Relaxed crystal structures

Hg3CdS4 (I-42m), relaxed in HSE06+D3:
{"group": "I-42m", "cell": {"a": 5.833, "c": 11.674}, "sites": [["Hg", "2a", 0, 0, 0], ["Hg", "4d", 0, 0.5, 0.25], ["Cd", "2b", 0, 0, 0.5], ["S", "8i", 0.2488, 0.2488, 0.3756]]}

KAg2SbS4 (I-42m), relaxed in HSE06+D3:
{"group": "I-42m", "cell": {"a": 6.829, "c": 8.208}, "sites": [["K", "2a", 0, 0, 0], ["Ag", "4d", 0, 0.5, 0.25], ["Sb", "2b", 0, 0, 0.5], ["S", "8i", 0.1996, 0.1996, 0.3413]]}

Li2PbGeS4 (I-42m), relaxed in HSE06+D3:
{"group": "I-42m", "cell": {"a": 6.427, "c": 7.615}, "sites": [["Li", "4d", 0, 0.5, 0.25], ["Pb", "2a", 0, 0, 0], ["Ge", "2b", 0, 0, 0.5], ["S", "8i", 0.1989, 0.1989, 0.3355]]}

Cu2ZnGeS4 (I-42m), relaxed in HSE06+D3:
{"group": "I-42m", "cell": {"a": 5.238, "c": 10.574}, "sites": [["Cu", "4d", 0, 0.5, 0.25], ["Zn", "2a", 0, 0, 0], ["Ge", "2b", 0, 0, 0.5], ["S", "8i", 0.2409, 0.2409, 0.3747]]}

Li2ZnSnS4 (I-42m), relaxed in HSE06+D3:
{"group": "I-42m", "cell": {"a": 5.359, "c": 11.198}, "sites": [["Li", "4d", 0, 0.5, 0.25], ["Zn", "2a", 0, 0, 0], ["Sn", "2b", 0, 0, 0.5], ["S", "8i", 0.2457, 0.2457, 0.1258]]}

Li2SnSiS4 (I-42m), relaxed in HSE06+D3:
{"group": "I-42m", "cell": {"a": 6.356, "c": 7.391}, "sites": [["Li", "4d", 0, 0.5, 0.25], ["Sn", "2a", 0, 0, 0], ["Si", "2b", 0, 0, 0.5], ["S", "8i", 0.1938, 0.1938, 0.3379]]}
